Relaxed surfaces of TcTiO4 (C2/m)

Miller indices refer to the conventional cell with roughly a = 9.3 Å, b = 5.8 Å, c = 4.7 Å, beta = 91.0°. A slab's termination, or an adsorbate's site, needn't be the most stable one. Unless it was free, the lattice is the bulk crystal's, which may come from another functional.

A (20-1) slab (64 O, 16 Tc and 16 Ti atoms), relaxed in r2SCAN:
96
Lattice="5.8199 0 0 0 13.0941 0 0 0 27.6734" pbc="T T F"
O 2.91 0.01 7.297
O 0 6.558 7.297
O 2.91 6.543 7.536
O 0 13.09 7.536
Tc 1.543 0.001 8.632
Tc 4.277 0.001 8.632
Tc 1.367 6.548 8.632
Tc 4.453 6.548 8.632
O 1.491 2.05 8.686
O 4.329 2.05 8.686
O 1.403 4.498 8.679
O 4.417 4.498 8.679
O 1.419 8.597 8.686
O 4.401 8.597 8.686
O 1.507 11.045 8.679
O 4.313 11.045 8.679
Ti 2.91 3.356 8.958
Ti 0 9.903 8.958
Ti 0 3.196 9.063
Ti 2.91 9.743 9.063
O 0 0.024 10.076
O 0 6.527 10.139
O 2.91 6.571 10.076
O 2.91 13.074 10.139
O 2.91 3.311 10.785
O 0 9.858 10.785
O 0 3.258 10.889
O 2.91 9.805 10.889
Ti 0 0.062 11.915
Ti 2.91 6.609 11.915
Ti 0 6.501 12.036
Ti 2.91 13.048 12.036
O 1.493 1.287 12.133
O 4.327 1.287 12.133
O 1.484 5.277 12.141
O 4.336 5.277 12.141
O 1.417 7.834 12.133
O 4.403 7.834 12.133
O 1.426 11.824 12.141
O 4.394 11.824 12.141
Tc 1.538 3.281 12.263
Tc 4.282 3.281 12.263
Tc 1.372 9.828 12.263
Tc 4.448 9.828 12.263
O 0 3.29 13.488
O 2.91 9.837 13.488
O 2.91 3.265 13.645
O 0 9.812 13.645
O 0 0.029 14.029
O 2.91 6.576 14.029
O 2.91 0.004 14.186
O 0 6.551 14.186
Tc 1.372 0.012 15.41
Tc 4.448 0.012 15.41
Tc 1.538 6.559 15.41
Tc 4.282 6.559 15.41
O 1.417 2.007 15.54
O 4.403 2.007 15.54
O 1.484 4.564 15.533
O 4.336 4.564 15.533
O 1.493 8.554 15.54
O 4.327 8.554 15.54
O 1.426 11.111 15.533
O 4.394 11.111 15.533
Ti 0 3.34 15.637
Ti 2.91 9.887 15.637
Ti 2.91 3.231 15.759
Ti 0 9.778 15.759
O 2.91 0.036 16.785
O 0 6.583 16.785
O 2.91 6.53 16.888
O 0 13.077 16.888
O 0 3.314 17.534
O 2.91 9.861 17.534
O 2.91 3.27 17.597
O 0 9.817 17.597
Ti 2.91 0.098 18.611
Ti 0 6.645 18.611
Ti 2.91 6.484 18.715
Ti 0 13.032 18.715
O 1.419 1.244 18.988
O 4.401 1.244 18.988
Tc 1.367 3.293 19.042
Tc 4.453 3.293 19.042
O 1.403 5.343 18.994
O 4.417 5.343 18.994
O 1.491 7.791 18.988
O 4.329 7.791 18.988
Tc 1.543 9.84 19.042
Tc 4.277 9.84 19.042
O 1.507 11.89 18.994
O 4.313 11.89 18.994
O 2.91 3.298 20.137
O 0 9.845 20.137
O 0 3.283 20.376
O 2.91 9.83 20.376
